Relaxed structures from a DFT study of interstitial O at the coherent twin boundary on (112) in Mo (Im-3m)

They can include metastable forms and reference structures, such as a clean host or a free molecule. Learned potentials proposed many of the starting structures, and made any amorphous part.

A guest at one site (Mo168O), relaxed in r2SCAN with the slip held:
169
Lattice="0 -8.9119 0 8.1861 4.4559 0 0 0 36.1514" pbc="T T T"
Mo 0.913 -6.679 1.245
Mo 3.641 -6.678 1.246
Mo 0.913 -2.222 1.245
Mo 3.641 -2.223 1.246
Mo 6.37 -2.223 1.246
Mo 6.37 2.234 1.246
Mo 0.001 -8.907 2.53
Mo 0.001 -4.451 2.529
Mo 2.73 -4.451 2.53
Mo 5.459 -4.451 2.531
Mo 2.731 0.005 2.53
Mo 5.458 0.005 2.531
Mo 1.824 -6.681 3.819
Mo 1.824 -2.225 3.819
Mo 4.554 -2.224 3.818
Mo 7.283 -2.224 3.818
Mo 4.554 2.231 3.818
Mo 7.283 2.231 3.818
Mo 0.918 -4.455 5.096
Mo 3.647 -4.455 5.094
Mo 6.375 -4.455 5.095
Mo 0.918 0.001 5.094
Mo 3.646 0.001 5.095
Mo 6.375 0.001 5.095
Mo 2.719 -6.686 6.379
Mo 2.719 -2.23 6.379
Mo 5.448 -2.231 6.38
Mo 8.176 -2.231 6.38
Mo 5.448 2.226 6.38
Mo 8.176 2.226 6.38
Mo 1.817 -4.462 7.63
Mo 4.545 -4.462 7.631
Mo 7.274 -4.462 7.631
Mo 1.816 -0.007 7.631
Mo 4.545 -0.007 7.63
Mo 7.274 -0.007 7.631
Mo 0.883 -6.698 8.984
Mo 3.61 -6.699 8.984
Mo 0.883 -2.242 8.984
Mo 3.61 -2.241 8.984
Mo 6.338 -2.242 8.984
Mo 6.338 2.213 8.984
Mo 1.817 -4.462 10.338
Mo 4.545 -4.462 10.337
Mo 7.274 -4.462 10.337
Mo 1.816 -0.007 10.337
Mo 4.545 -0.007 10.338
Mo 7.274 -0.007 10.337
Mo 2.719 -6.686 11.588
Mo 2.719 -2.23 11.588
Mo 5.448 -2.231 11.588
Mo 8.176 -2.231 11.588
Mo 5.448 2.226 11.588
Mo 8.176 2.226 11.588
Mo 0.918 -4.455 12.872
Mo 3.647 -4.455 12.874
Mo 6.375 -4.455 12.873
Mo 0.918 0.001 12.874
Mo 3.646 0.001 12.873
Mo 6.375 0.001 12.872
Mo 1.824 -6.681 14.149
Mo 1.824 -2.225 14.149
Mo 4.554 -2.224 14.15
Mo 7.283 -2.224 14.15
Mo 4.554 2.231 14.15
Mo 7.283 2.231 14.15
Mo 0.001 -8.907 15.438
Mo 0.001 -4.451 15.439
Mo 2.73 -4.451 15.437
Mo 5.459 -4.451 15.437
Mo 2.731 0.005 15.438
Mo 5.458 0.005 15.437
Mo 0.913 -6.679 16.722
Mo 3.641 -6.678 16.721
Mo 0.913 -2.222 16.722
Mo 3.641 -2.223 16.721
Mo 6.37 -2.223 16.722
Mo 6.37 2.234 16.722
Mo 1.82 -4.45 18.005
Mo 4.551 -4.45 18.006
Mo 7.279 -4.45 18.007
Mo 1.822 0.006 18.002
Mo 4.553 0.005 18.004
Mo 7.281 0.005 18.001
Mo 0.005 -6.68 19.287
Mo 2.732 -6.679 19.288
Mo 0.005 -2.223 19.287
Mo 2.732 -2.223 19.288
Mo 5.462 -2.221 19.286
Mo 5.462 2.23 19.286
Mo 0.916 -4.453 20.567
Mo 3.646 -4.453 20.567
Mo 6.372 -4.453 20.571
Mo 0.913 0.003 20.575
Mo 3.636 0.003 20.565
Mo 6.374 0.003 20.571
Mo 1.82 -6.682 21.858
Mo 1.819 -2.228 21.859
Mo 4.545 -2.231 21.857
Mo 7.274 -2.228 21.859
Mo 4.545 2.233 21.857
Mo 7.274 2.23 21.86
Mo 0 -4.458 23.15
Mo 2.733 -4.458 23.135
Mo 5.453 -4.458 23.145
Mo 8.179 -4.458 23.143
Mo 2.715 -0.003 23.142
Mo 5.427 -0.002 23.101
Mo 0.916 -6.696 24.422
Mo 3.65 -6.697 24.432
Mo 0.915 -2.231 24.426
Mo 3.649 -2.227 24.432
Mo 6.364 -2.236 24.421
Mo 6.364 2.224 24.42
Mo 1.909 -4.467 25.646
Mo 7.131 -0.01 25.574
Mo 4.555 -4.466 25.697
Mo 7.297 -4.469 25.718
Mo 1.8 -0.012 25.696
Mo 4.52 -0.011 25.68
Mo 0.039 -6.706 27.06
Mo 2.779 -6.738 27.06
O 0.32 -4.512 27.06
Mo 0.029 -2.246 27.06
Mo 2.77 -2.214 27.06
Mo 5.467 -2.249 27.06
Mo 5.469 2.211 27.06
Mo 4.555 -4.466 28.422
Mo 7.297 -4.469 28.401
Mo 1.8 -0.012 28.423
Mo 4.52 -0.011 28.439
Mo 1.909 -4.467 28.473
Mo 7.131 -0.01 28.545
Mo 0.916 -6.696 29.697
Mo 3.65 -6.697 29.687
Mo 0.915 -2.231 29.693
Mo 3.649 -2.227 29.688
Mo 6.364 -2.236 29.698
Mo 6.364 2.224 29.699
Mo 0 -4.458 30.969
Mo 2.733 -4.458 30.984
Mo 5.453 -4.458 30.974
Mo 8.179 -4.458 30.976
Mo 2.715 -0.003 30.977
Mo 5.427 -0.002 31.018
Mo 1.82 -6.682 32.261
Mo 1.819 -2.228 32.26
Mo 4.545 -2.231 32.262
Mo 7.274 -2.228 32.26
Mo 4.545 2.233 32.262
Mo 7.274 2.23 32.259
Mo 6.372 -4.453 33.548
Mo 0.913 0.003 33.544
Mo 6.374 0.003 33.548
Mo 0.916 -4.453 33.552
Mo 3.646 -4.453 33.553
Mo 3.636 0.003 33.554
Mo 0.005 -6.68 34.832
Mo 2.732 -6.679 34.832
Mo 0.005 -2.223 34.832
Mo 2.732 -2.223 34.831
Mo 5.462 -2.221 34.834
Mo 5.462 2.23 34.833
Mo 1.82 -4.45 36.114
Mo 4.551 -4.45 36.113
Mo 7.279 -4.45 36.112
Mo 1.822 0.006 36.117
Mo 4.553 0.005 36.115
Mo 7.281 0.005 36.118

A guest at one site (Mo168O), relaxed in r2SCAN with the slip held:
169
Lattice="0 -8.9119 0 8.1861 4.4559 0 0 0 36.1514" pbc="T T T"
Mo 0.879 -6.669 1.244
Mo 3.611 -6.669 1.242
Mo 0.881 -2.214 1.243
Mo 3.61 -2.213 1.243
Mo 6.337 -2.213 1.244
Mo 6.339 2.242 1.244
Mo 2.692 -4.444 2.528
Mo 5.421 -4.443 2.527
Mo 8.15 -4.442 2.528
Mo 2.692 0.013 2.528
Mo 5.421 0.013 2.527
Mo 8.15 0.012 2.528
Mo 1.786 -6.675 3.814
Mo 1.785 -2.219 3.813
Mo 4.513 -2.219 3.814
Mo 7.243 -2.219 3.814
Mo 4.514 2.237 3.814
Mo 7.242 2.237 3.814
Mo 0.877 -4.453 5.09
Mo 3.606 -4.453 5.09
Mo 6.335 -4.454 5.091
Mo 0.877 0.002 5.09
Mo 3.606 0.002 5.09
Mo 6.335 0.003 5.091
Mo 2.684 -6.689 6.373
Mo 2.684 -2.233 6.374
Mo 5.413 -2.233 6.373
Mo 8.141 -2.233 6.373
Mo 5.413 2.223 6.374
Mo 8.141 2.223 6.373
Mo 1.782 -4.473 7.629
Mo 4.51 -4.472 7.629
Mo 7.239 -4.472 7.628
Mo 1.782 -0.016 7.629
Mo 4.51 -0.017 7.629
Mo 7.239 -0.017 7.629
Mo 0.901 -6.72 8.977
Mo 3.629 -6.72 8.976
Mo 0.9 -2.264 8.976
Mo 3.628 -2.264 8.975
Mo 6.357 -2.264 8.976
Mo 6.357 2.192 8.976
Mo 1.861 -4.473 10.333
Mo 4.591 -4.473 10.334
Mo 7.319 -4.473 10.334
Mo 1.861 -0.017 10.333
Mo 4.591 -0.017 10.334
Mo 7.319 -0.016 10.334
Mo 0.026 -6.689 11.581
Mo 2.756 -6.689 11.581
Mo 0.027 -2.233 11.581
Mo 2.756 -2.233 11.582
Mo 5.484 -2.234 11.581
Mo 5.484 2.223 11.582
Mo 0.953 -4.454 12.867
Mo 3.68 -4.454 12.866
Mo 6.41 -4.454 12.866
Mo 0.953 0.002 12.867
Mo 3.68 0.003 12.866
Mo 6.41 0.002 12.866
Mo 1.851 -6.675 14.144
Mo 1.852 -2.219 14.143
Mo 4.582 -2.219 14.142
Mo 7.311 -2.219 14.142
Mo 4.582 2.237 14.142
Mo 7.311 2.237 14.143
Mo 0.024 -4.442 15.431
Mo 2.754 -4.443 15.432
Mo 5.48 -4.444 15.431
Mo 0.024 0.012 15.431
Mo 2.753 0.013 15.432
Mo 5.48 0.013 15.431
Mo 0.929 -6.669 16.712
Mo 3.653 -6.669 16.714
Mo 0.928 -2.213 16.717
Mo 3.653 -2.213 16.711
Mo 6.385 -2.213 16.712
Mo 6.384 2.243 16.717
Mo 1.83 -4.44 17.997
Mo 4.559 -4.442 17.999
Mo 7.286 -4.441 17.996
Mo 1.83 0.014 17.997
Mo 4.558 0.015 17.998
Mo 7.286 0.014 17.996
Mo 2.738 -6.672 19.282
Mo 0.004 -2.215 19.281
Mo 2.73 -2.215 19.287
Mo 5.444 -2.215 19.267
Mo 8.184 -2.215 19.272
Mo 5.459 2.24 19.281
Mo 6.351 -4.455 20.565
Mo 0.898 -4.444 20.561
Mo 3.629 -4.447 20.566
Mo 0.898 0.005 20.561
Mo 3.629 0.008 20.567
Mo 6.35 0.017 20.564
Mo 1.8 -6.68 21.828
Mo 7.204 -2.224 21.789
Mo 1.799 -2.226 21.868
Mo 4.512 -2.226 21.87
Mo 4.526 2.229 21.88
Mo 7.25 2.231 21.861
Mo 2.687 -4.466 23.147
Mo 5.406 -4.456 23.144
Mo 8.134 -4.482 23.124
Mo 2.686 -0.003 23.144
Mo 5.409 -0.012 23.146
Mo 8.133 0.015 23.119
Mo 0.703 -6.689 24.182
Mo 3.654 -6.702 24.442
Mo 6.306 -2.243 24.434
Mo 6.338 2.21 24.445
Mo 0.909 -2.251 24.454
Mo 3.596 -2.243 24.465
Mo 1.763 -4.501 25.729
Mo 4.505 -4.487 25.719
Mo 7.218 -4.496 25.666
Mo 1.755 -0.022 25.74
Mo 4.514 -0.028 25.721
Mo 7.23 -0.025 25.673
O 1.704 -6.791 25.865
Mo 0.043 -6.75 27.107
Mo 0.099 -2.279 27.07
Mo 2.764 -2.283 27.076
Mo 5.496 -2.28 27.084
Mo 5.609 2.181 27.101
Mo 3.066 -6.727 27.312
Mo 7.357 -4.463 28.407
Mo 7.358 -0.054 28.407
Mo 1.915 -4.484 28.458
Mo 4.652 -4.454 28.46
Mo 4.655 -0.061 28.458
Mo 1.917 -0.034 28.465
Mo 0.987 -6.701 29.698
Mo 0.966 -2.245 29.69
Mo 3.704 -2.245 29.704
Mo 6.44 -2.245 29.709
Mo 6.447 2.212 29.698
Mo 3.729 -6.699 29.761
Mo 0.036 -4.465 30.978
Mo 2.764 -4.457 30.993
Mo 5.503 -4.457 30.988
Mo 0.036 -0.004 30.98
Mo 2.766 -0.013 30.995
Mo 5.503 -0.01 30.987
Mo 1.839 -6.682 32.269
Mo 1.837 -2.226 32.263
Mo 4.571 -2.226 32.264
Mo 7.3 -2.225 32.26
Mo 4.576 2.231 32.282
Mo 7.298 2.23 32.263
Mo 0.918 -4.446 33.548
Mo 0.918 0.007 33.549
Mo 3.646 -4.445 33.551
Mo 6.379 -4.446 33.552
Mo 3.647 0.006 33.551
Mo 6.379 0.007 33.551
Mo 2.719 -6.671 34.838
Mo 2.722 -2.216 34.832
Mo 5.452 -2.216 34.833
Mo 8.18 -2.216 34.835
Mo 5.452 2.241 34.833
Mo 8.18 2.24 34.831
Mo 1.799 -4.441 36.115
Mo 4.528 -4.441 36.114
Mo 7.257 -4.442 36.114
Mo 1.799 0.014 36.115
Mo 4.528 0.014 36.114
Mo 7.257 0.015 36.114

A guest at one site (Mo168O), relaxed in r2SCAN with the slip held:
169
Lattice="0 -8.9119 0 8.1861 4.4559 0 0 0 36.1514" pbc="T T T"
Mo 0.901 -6.674 1.253
Mo 3.632 -6.674 1.251
Mo 0.903 -2.218 1.252
Mo 3.632 -2.218 1.252
Mo 6.359 -2.218 1.253
Mo 6.361 2.238 1.253
Mo 2.713 -4.448 2.536
Mo 5.441 -4.447 2.535
Mo 8.171 -4.447 2.535
Mo 2.712 0.009 2.536
Mo 5.441 0.008 2.536
Mo 8.171 0.008 2.535
Mo 1.802 -6.678 3.822
Mo 1.801 -2.222 3.821
Mo 4.529 -2.222 3.821
Mo 7.259 -2.222 3.821
Mo 4.53 2.234 3.821
Mo 7.258 2.234 3.821
Mo 0.887 -4.454 5.097
Mo 3.616 -4.454 5.097
Mo 6.344 -4.454 5.098
Mo 0.887 0.001 5.097
Mo 3.616 0.001 5.097
Mo 6.344 0.002 5.098
Mo 2.683 -6.687 6.38
Mo 2.682 -2.231 6.38
Mo 5.412 -2.231 6.38
Mo 8.14 -2.231 6.38
Mo 5.411 2.225 6.381
Mo 8.14 2.225 6.38
Mo 1.77 -4.467 7.631
Mo 4.498 -4.466 7.632
Mo 7.227 -4.466 7.631
Mo 1.77 -0.01 7.631
Mo 4.498 -0.011 7.632
Mo 7.227 -0.011 7.631
Mo 0.85 -6.708 8.977
Mo 3.577 -6.708 8.977
Mo 0.848 -2.252 8.976
Mo 3.576 -2.252 8.975
Mo 6.305 -2.252 8.977
Mo 6.305 2.204 8.976
Mo 1.84 -4.467 10.335
Mo 4.57 -4.467 10.336
Mo 7.298 -4.467 10.336
Mo 1.84 -0.011 10.335
Mo 4.57 -0.011 10.336
Mo 7.298 -0.011 10.336
Mo 0.012 -6.688 11.579
Mo 2.742 -6.688 11.579
Mo 0.013 -2.232 11.579
Mo 2.742 -2.232 11.58
Mo 5.47 -2.232 11.579
Mo 5.47 2.224 11.58
Mo 0.949 -4.455 12.865
Mo 3.676 -4.455 12.864
Mo 6.406 -4.454 12.865
Mo 0.949 0.001 12.865
Mo 3.676 0.002 12.864
Mo 6.406 0.001 12.865
Mo 1.853 -6.678 14.141
Mo 1.854 -2.223 14.14
Mo 4.584 -2.223 14.14
Mo 7.312 -2.222 14.139
Mo 4.584 2.233 14.14
Mo 7.313 2.233 14.141
Mo 0.031 -4.447 15.428
Mo 2.761 -4.448 15.429
Mo 5.488 -4.448 15.429
Mo 0.031 0.007 15.428
Mo 2.761 0.008 15.429
Mo 5.488 0.009 15.429
Mo 0.939 -6.675 16.707
Mo 3.665 -6.675 16.71
Mo 0.939 -2.219 16.712
Mo 3.664 -2.219 16.707
Mo 6.396 -2.219 16.709
Mo 6.394 2.237 16.712
Mo 1.843 -4.446 17.993
Mo 4.572 -4.446 17.994
Mo 7.3 -4.446 17.992
Mo 1.843 0.009 17.993
Mo 4.572 0.009 17.993
Mo 7.299 0.009 17.992
Mo 0.01 -6.676 19.268
Mo 2.75 -6.676 19.275
Mo 0.016 -2.22 19.276
Mo 2.742 -2.219 19.281
Mo 5.457 -2.22 19.263
Mo 5.471 2.236 19.277
Mo 6.363 -4.456 20.561
Mo 0.909 -4.447 20.558
Mo 3.64 -4.449 20.561
Mo 0.909 0.002 20.558
Mo 3.64 0.005 20.562
Mo 6.362 0.012 20.56
Mo 1.808 -6.681 21.819
Mo 7.214 -2.225 21.788
Mo 1.803 -2.226 21.865
Mo 4.518 -2.226 21.864
Mo 4.535 2.229 21.867
Mo 7.257 2.23 21.858
Mo 2.689 -4.466 23.145
Mo 8.137 -4.477 23.121
Mo 5.41 -4.447 23.136
Mo 2.688 0.002 23.144
Mo 5.411 -0.017 23.139
Mo 8.136 0.015 23.117
Mo 0.72 -6.686 24.182
Mo 3.666 -6.694 24.41
Mo 6.295 -2.238 24.436
Mo 6.329 2.216 24.442
Mo 0.891 -2.244 24.452
Mo 3.581 -2.238 24.458
Mo 1.754 -4.503 25.728
Mo 4.474 -4.485 25.715
Mo 7.189 -4.49 25.672
Mo 1.749 0.002 25.734
Mo 4.477 -0.009 25.717
Mo 7.199 -0.01 25.675
O 1.513 -6.762 25.96
Mo 0.018 -2.262 27.064
Mo 2.672 -2.265 27.07
Mo 5.401 -2.261 27.083
Mo 8.08 -2.271 27.137
Mo 5.527 2.196 27.1
Mo 2.981 -6.71 27.292
Mo 7.301 -4.455 28.421
Mo 7.303 -0.041 28.421
Mo 1.87 -4.471 28.469
Mo 4.603 -4.449 28.463
Mo 1.871 -0.025 28.473
Mo 4.604 -0.046 28.461
Mo 0.956 -6.695 29.709
Mo 0.937 -2.239 29.698
Mo 3.674 -2.239 29.712
Mo 6.4 -2.239 29.731
Mo 6.419 2.217 29.707
Mo 3.698 -6.694 29.753
Mo 0.021 -4.463 30.991
Mo 2.751 -4.455 31
Mo 5.486 -4.458 30.998
Mo 0.021 -0.002 30.992
Mo 2.752 -0.01 31.001
Mo 5.486 -0.007 30.997
Mo 1.839 -6.683 32.274
Mo 1.834 -2.227 32.272
Mo 4.566 -2.227 32.276
Mo 7.297 -2.226 32.271
Mo 4.573 2.229 32.286
Mo 7.295 2.229 32.272
Mo 0.927 -4.449 33.558
Mo 3.655 -4.449 33.559
Mo 6.387 -4.449 33.561
Mo 0.927 0.004 33.558
Mo 3.655 0.004 33.559
Mo 6.387 0.004 33.56
Mo 0.011 -6.676 34.843
Mo 2.736 -6.676 34.848
Mo 0.009 -2.22 34.84
Mo 2.737 -2.22 34.842
Mo 5.467 -2.22 34.843
Mo 5.468 2.236 34.841
Mo 1.821 -4.446 36.123
Mo 4.549 -4.446 36.123
Mo 7.278 -4.447 36.123
Mo 1.821 0.009 36.123
Mo 4.549 0.009 36.123
Mo 7.278 0.01 36.123

A guest at one site (Mo168O), relaxed in r2SCAN with the slip held:
169
Lattice="0 -8.9119 0 8.1861 4.4559 0 0 0 36.1514" pbc="T T T"
Mo 0.902 -6.692 1.24
Mo 3.631 -6.692 1.24
Mo 0.903 -2.236 1.24
Mo 3.631 -2.236 1.24
Mo 6.36 -2.236 1.24
Mo 6.36 2.22 1.24
Mo 2.718 -4.463 2.523
Mo 5.447 -4.463 2.523
Mo 2.718 -0.007 2.523
Mo 5.446 -0.007 2.523
Mo 8.176 -0.007 2.523
Mo 8.176 4.449 2.523
Mo 1.812 -6.688 3.81
Mo 1.812 -2.232 3.81
Mo 4.541 -2.232 3.81
Mo 7.269 -2.232 3.81
Mo 4.541 2.224 3.81
Mo 7.269 2.224 3.81
Mo 0.905 -4.456 5.087
Mo 3.634 -4.457 5.086
Mo 6.363 -4.457 5.086
Mo 0.905 -0.001 5.086
Mo 3.634 -0.001 5.086
Mo 6.362 0 5.086
Mo 2.707 -6.68 6.37
Mo 2.707 -2.224 6.37
Mo 5.436 -2.224 6.369
Mo 8.165 -2.224 6.37
Mo 5.436 2.232 6.369
Mo 8.165 2.232 6.37
Mo 1.806 -4.445 7.621
Mo 4.534 -4.445 7.62
Mo 7.263 -4.445 7.621
Mo 1.806 0.011 7.621
Mo 4.535 0.011 7.62
Mo 7.263 0.011 7.621
Mo 0.884 -6.661 8.973
Mo 3.612 -6.661 8.973
Mo 0.884 -2.205 8.973
Mo 3.612 -2.205 8.973
Mo 6.34 -2.205 8.972
Mo 6.34 2.251 8.973
Mo 1.812 -4.446 10.327
Mo 4.541 -4.446 10.326
Mo 7.27 -4.446 10.327
Mo 1.812 0.011 10.327
Mo 4.541 0.01 10.326
Mo 7.27 0.011 10.326
Mo 2.711 -6.681 11.576
Mo 2.711 -2.225 11.576
Mo 5.439 -2.225 11.576
Mo 8.166 -2.225 11.577
Mo 5.439 2.231 11.577
Mo 8.167 2.231 11.577
Mo 0.907 -4.458 12.861
Mo 3.635 -4.459 12.862
Mo 6.364 -4.459 12.861
Mo 0.907 -0.002 12.862
Mo 3.635 -0.001 12.862
Mo 6.364 -0.001 12.861
Mo 1.806 -6.69 14.137
Mo 1.807 -2.234 14.133
Mo 4.54 -2.234 14.135
Mo 7.27 -2.234 14.135
Mo 4.538 2.222 14.139
Mo 7.267 2.222 14.14
Mo 2.713 -4.465 15.427
Mo 5.441 -4.464 15.424
Mo 2.713 -0.008 15.427
Mo 5.441 -0.009 15.424
Mo 8.171 -0.007 15.426
Mo 8.171 4.446 15.426
Mo 0.901 -6.693 16.709
Mo 3.62 -6.693 16.708
Mo 0.891 -2.237 16.715
Mo 3.605 -2.237 16.693
Mo 6.347 -2.237 16.701
Mo 6.35 2.218 16.709
Mo 1.803 -4.464 17.997
Mo 4.524 -4.476 17.992
Mo 7.257 -4.468 17.987
Mo 1.804 -0.009 17.997
Mo 4.524 0.002 17.993
Mo 7.257 -0.007 17.987
Mo 5.385 -2.236 19.205
Mo 2.714 -6.691 19.3
Mo 2.705 -2.235 19.287
Mo 8.171 -2.237 19.25
Mo 5.445 2.219 19.284
Mo 8.173 2.221 19.284
Mo 6.339 -4.481 20.547
Mo 0.897 -4.453 20.563
Mo 3.62 -4.462 20.575
Mo 0.897 -0.009 20.568
Mo 3.619 -0.003 20.575
Mo 6.342 0.013 20.552
Mo 7.081 -2.241 21.604
Mo 1.839 -6.68 21.874
Mo 1.815 -2.228 21.881
Mo 4.509 -2.228 21.858
Mo 4.539 2.228 21.872
Mo 7.296 2.233 21.887
Mo 5.469 -4.457 23.145
Mo 5.464 0.013 23.145
O 0.042 -6.606 23.187
Mo 0.011 -4.441 23.175
Mo 2.754 -4.439 23.182
Mo 0.012 -0.001 23.17
Mo 2.748 -0.003 23.181
Mo 0.935 -2.211 24.436
Mo 6.425 2.24 24.448
Mo 3.731 -6.674 24.479
Mo 3.703 -2.217 24.458
Mo 6.399 -2.213 24.464
Mo 1.17 -6.678 24.782
Mo 1.898 -4.401 25.748
Mo 4.614 -4.44 25.728
Mo 7.332 -4.446 25.726
Mo 4.615 0.018 25.727
Mo 7.334 0.03 25.735
Mo 1.902 -0.024 25.755
Mo 0.061 -6.656 27.122
Mo 0.056 -2.198 27.088
Mo 2.787 -2.201 27.08
Mo 5.526 -2.2 27.071
Mo 5.525 2.257 27.078
Mo 2.833 -6.656 27.18
Mo 4.576 -4.427 28.446
Mo 7.295 -4.443 28.445
Mo 4.574 0.003 28.445
Mo 7.292 0.019 28.448
Mo 1.843 -4.449 28.453
Mo 1.843 0.024 28.457
Mo 0.932 -6.675 29.72
Mo 3.675 -6.675 29.697
Mo 0.941 -2.22 29.691
Mo 3.664 -2.22 29.695
Mo 6.394 -2.22 29.701
Mo 6.394 2.237 29.694
Mo 0.002 -4.45 30.983
Mo 2.735 -4.452 30.985
Mo 5.462 -4.451 30.982
Mo 0.002 0.001 30.984
Mo 2.735 0.002 30.985
Mo 5.462 0.001 30.982
Mo 1.826 -6.686 32.259
Mo 1.824 -2.23 32.259
Mo 4.553 -2.23 32.258
Mo 7.28 -2.23 32.263
Mo 4.556 2.226 32.258
Mo 7.282 2.226 32.256
Mo 0.915 -4.461 33.547
Mo 3.644 -4.46 33.548
Mo 6.373 -4.461 33.547
Mo 0.916 -0.005 33.547
Mo 3.644 -0.007 33.548
Mo 6.373 -0.006 33.547
Mo 0.001 -6.691 34.829
Mo 2.73 -6.691 34.829
Mo 0.001 -2.235 34.829
Mo 2.73 -2.235 34.828
Mo 5.459 -2.235 34.829
Mo 5.459 2.221 34.828
Mo 1.815 -4.464 36.111
Mo 4.544 -4.464 36.11
Mo 7.272 -4.465 36.111
Mo 1.815 -0.008 36.111
Mo 4.544 -0.008 36.11
Mo 7.272 -0.008 36.111

A guest at one site (Mo168O), relaxed in r2SCAN with the slip held:
169
Lattice="0 -8.9119 0 8.1861 4.4559 0 0 0 36.1514" pbc="T T T"
Mo 3.857 -6.657 0.955
Mo 0.903 -6.686 1.218
Mo 0.924 -2.222 1.231
Mo 3.63 -2.231 1.238
Mo 6.382 -2.222 1.222
Mo 6.421 2.235 1.204
O 2.642 -6.821 2.477
Mo 8.153 -4.465 2.538
Mo 2.711 -4.429 2.518
Mo 5.443 -4.449 2.508
Mo 2.71 -0.02 2.517
Mo 5.455 -0.004 2.506
Mo 8.167 0.01 2.535
Mo 1.804 -2.236 3.806
Mo 4.509 -2.228 3.811
Mo 7.207 -2.226 3.836
Mo 4.531 2.222 3.825
Mo 7.227 2.228 3.821
Mo 1.59 -6.663 4.114
Mo 3.585 -4.458 5.109
Mo 6.307 -4.458 5.108
Mo 0.838 -4.436 5.142
Mo 0.846 -0.021 5.132
Mo 3.585 -0.009 5.119
Mo 6.31 -0.004 5.109
Mo 2.657 -2.236 6.398
Mo 5.373 -2.236 6.393
Mo 5.377 2.22 6.378
Mo 8.111 2.223 6.396
Mo 2.652 -6.691 6.451
Mo 8.05 -2.237 6.493
Mo 1.738 -4.465 7.67
Mo 4.475 -4.472 7.657
Mo 7.19 -4.487 7.66
Mo 1.738 -0.021 7.671
Mo 4.476 -0.017 7.658
Mo 7.189 0.001 7.662
Mo 0.818 -6.712 9.021
Mo 3.56 -6.714 9.012
Mo 0.831 -2.256 9.013
Mo 3.557 -2.258 9.008
Mo 6.271 -2.258 9.031
Mo 6.29 2.2 9.012
Mo 1.801 -4.469 10.373
Mo 4.528 -4.472 10.367
Mo 7.258 -4.467 10.37
Mo 1.801 -0.017 10.373
Mo 4.528 -0.015 10.367
Mo 7.257 -0.019 10.37
Mo 2.701 -6.691 11.618
Mo 2.702 -2.236 11.615
Mo 5.427 -2.236 11.615
Mo 8.159 -2.236 11.622
Mo 5.432 2.221 11.615
Mo 8.158 2.22 11.613
Mo 0.909 -4.457 12.901
Mo 3.637 -4.459 12.902
Mo 6.365 -4.458 12.901
Mo 0.909 -0.003 12.901
Mo 3.637 0 12.902
Mo 6.365 -0.001 12.901
Mo 1.817 -6.681 14.177
Mo 1.817 -2.225 14.175
Mo 4.546 -2.225 14.175
Mo 7.275 -2.225 14.176
Mo 4.546 2.231 14.175
Mo 7.275 2.231 14.176
Mo 5.456 -4.45 15.464
Mo 2.727 -4.45 15.464
Mo 8.185 -4.45 15.464
Mo 2.727 0.006 15.464
Mo 5.456 0.006 15.464
Mo 8.185 0.006 15.464
Mo 0.913 -6.676 16.746
Mo 3.641 -6.676 16.745
Mo 0.913 -2.22 16.746
Mo 3.641 -2.22 16.746
Mo 6.37 -2.22 16.746
Mo 6.37 2.236 16.745
Mo 1.827 -4.447 18.027
Mo 4.555 -4.447 18.027
Mo 7.284 -4.447 18.027
Mo 1.826 0.009 18.027
Mo 4.555 0.009 18.027
Mo 7.284 0.009 18.027
Mo 0.009 -6.676 19.308
Mo 2.738 -6.676 19.308
Mo 0.009 -2.22 19.308
Mo 2.739 -2.22 19.308
Mo 5.467 -2.22 19.308
Mo 5.467 2.236 19.308
Mo 0.921 -4.449 20.591
Mo 3.65 -4.449 20.591
Mo 6.378 -4.449 20.591
Mo 0.921 0.007 20.591
Mo 3.65 0.007 20.591
Mo 6.378 0.007 20.591
Mo 1.825 -6.68 21.878
Mo 1.824 -2.224 21.878
Mo 4.553 -2.224 21.878
Mo 7.282 -2.224 21.878
Mo 4.554 2.232 21.878
Mo 7.282 2.232 21.878
Mo 0 -4.457 23.154
Mo 2.728 -4.457 23.154
Mo 5.457 -4.457 23.154
Mo -0.001 -0.001 23.154
Mo 2.728 -0.001 23.153
Mo 5.457 0 23.154
Mo 0.923 -6.69 24.439
Mo 3.652 -6.69 24.438
Mo 0.923 -2.234 24.438
Mo 3.652 -2.234 24.437
Mo 6.38 -2.234 24.438
Mo 6.381 2.222 24.438
Mo 1.819 -4.469 25.689
Mo 4.547 -4.469 25.687
Mo 7.276 -4.469 25.689
Mo 1.819 -0.013 25.689
Mo 4.547 -0.014 25.687
Mo 7.276 -0.014 25.689
Mo 0.013 -6.71 27.042
Mo 2.743 -6.71 27.042
Mo 0.013 -2.254 27.042
Mo 2.742 -2.254 27.042
Mo 5.47 -2.255 27.043
Mo 5.47 2.202 27.041
Mo 1.843 -4.467 28.396
Mo 4.572 -4.468 28.394
Mo 7.301 -4.468 28.395
Mo 1.843 -0.012 28.395
Mo 4.572 -0.012 28.394
Mo 7.301 -0.012 28.395
Mo 0.952 -6.688 29.646
Mo 3.675 -6.688 29.646
Mo 0.951 -2.232 29.643
Mo 3.677 -2.232 29.65
Mo 6.405 -2.232 29.649
Mo 6.405 2.224 29.646
Mo 0.028 -4.456 30.934
Mo 2.755 -4.453 30.932
Mo 5.485 -4.455 30.93
Mo 0.028 0.003 30.933
Mo 2.755 0.001 30.932
Mo 5.486 0.002 30.931
Mo 1.847 -6.678 32.209
Mo 1.856 -2.222 32.213
Mo 4.584 -2.221 32.208
Mo 7.314 -2.222 32.206
Mo 4.587 2.234 32.202
Mo 7.327 2.233 32.192
Mo 0.951 -4.448 33.502
Mo 3.685 -4.444 33.492
Mo 6.416 -4.439 33.496
Mo 0.951 0.007 33.5
Mo 3.686 0.006 33.492
Mo 6.416 -0.002 33.498
Mo 5.557 2.237 34.712
Mo 0.036 -6.676 34.804
Mo 2.768 -6.673 34.758
Mo 0.05 -2.22 34.794
Mo 2.767 -2.22 34.792
Mo 5.496 -2.216 34.793
Mo 4.6 -4.427 36.05
Mo 1.855 -4.444 36.073
Mo 7.315 -4.445 36.081
Mo 1.855 -0.002 36.06
Mo 4.593 -0.007 36.06
Mo 7.318 0.006 36.083
